Relaxed point defects in ScGeSe3 (R-3)

Each is one defect in a periodic cell, named by the atoms that it adds and removes. Nearby atoms may have rearranged, and its site needn't be the most stable one. Unless it was free, the lattice is the bulk crystal's, which may come from another functional.

One Se vacancy (Ge14Sc14Se41), relaxed in r2SCAN+rVV10:
69
Lattice="3.2875 9.4902 -6.6335 -6.575 7.5921 6.6335 6.575 18.9803 6.6335" pbc="T T T"
Ge 3.08 9.852 -5.017
Se 1.044 5.799 -1.821
Se 1.152 9.403 -1.709
Se 1.131 13.386 -1.728
Se 4.444 15.086 -1.711
Se 0.995 17.061 -1.732
Se 4.451 19.067 -1.715
Ge -0.014 11.399 -1.162
Ge 3.285 17.081 -1.166
Ge 6.586 22.774 -1.17
Sc 0.155 3.941 -0.235
Sc -0.006 7.625 0.003
Sc 3.266 13.286 -0.009
Sc -0.03 15.198 0.033
Sc -0.006 18.942 -0.004
Sc 3.296 20.864 0.013
Ge -0.001 11.394 1.187
Ge 3.287 17.073 1.183
Ge 6.587 22.763 1.177
Se -1.031 17.094 1.642
Se 8.738 26.519 1.638
Se -0.939 5.589 1.653
Se 2.132 7.68 1.719
Se -1.148 9.382 1.725
Se 2.307 11.384 1.724
Se 2.148 15.073 1.729
Se 5.601 17.086 1.732
Se 2.153 19.076 1.727
Se -1.186 20.769 1.668
Se 5.444 20.763 1.724
Se 2.287 22.772 1.716
Se 5.407 24.744 1.723
Se -1.153 13.374 1.758
Se 1.022 20.979 4.82
Se -5.424 9.555 4.948
Se -2.107 11.284 4.903
Se 0.997 13.267 4.917
Se -2.115 15.298 4.9
Se 4.445 15.271 4.907
Se 1.158 16.968 4.894
Se -2.334 18.959 4.901
Se 4.473 22.626 4.919
Se 0.996 24.646 4.909
Se 4.448 26.654 4.904
Se 1.164 28.365 4.919
Se 4.267 30.366 4.917
Se 4.299 18.96 4.956
Ge -3.228 13.289 5.433
Ge -0.033 18.926 5.435
Ge 3.303 24.651 5.444
Ge 6.557 19.013 5.849
Sc 3.084 20.819 6.393
Sc 0.022 15.177 6.618
Sc -3.283 17.075 6.648
Sc 0.017 26.565 6.631
Sc 3.286 28.466 6.642
Sc 3.325 17.07 6.65
Sc -0.029 22.797 6.663
Sc 3.289 32.291 6.652
Ge -3.299 13.283 7.783
Ge 0.004 18.992 7.786
Ge 3.318 24.625 7.786
Se 2.326 19.014 8.307
Se -1.161 20.968 8.349
Se 2.216 22.586 8.293
Se -1.124 16.988 8.35
Se 2.165 26.615 8.351
Se 2.312 30.349 8.364
Se 1.111 24.656 11.645
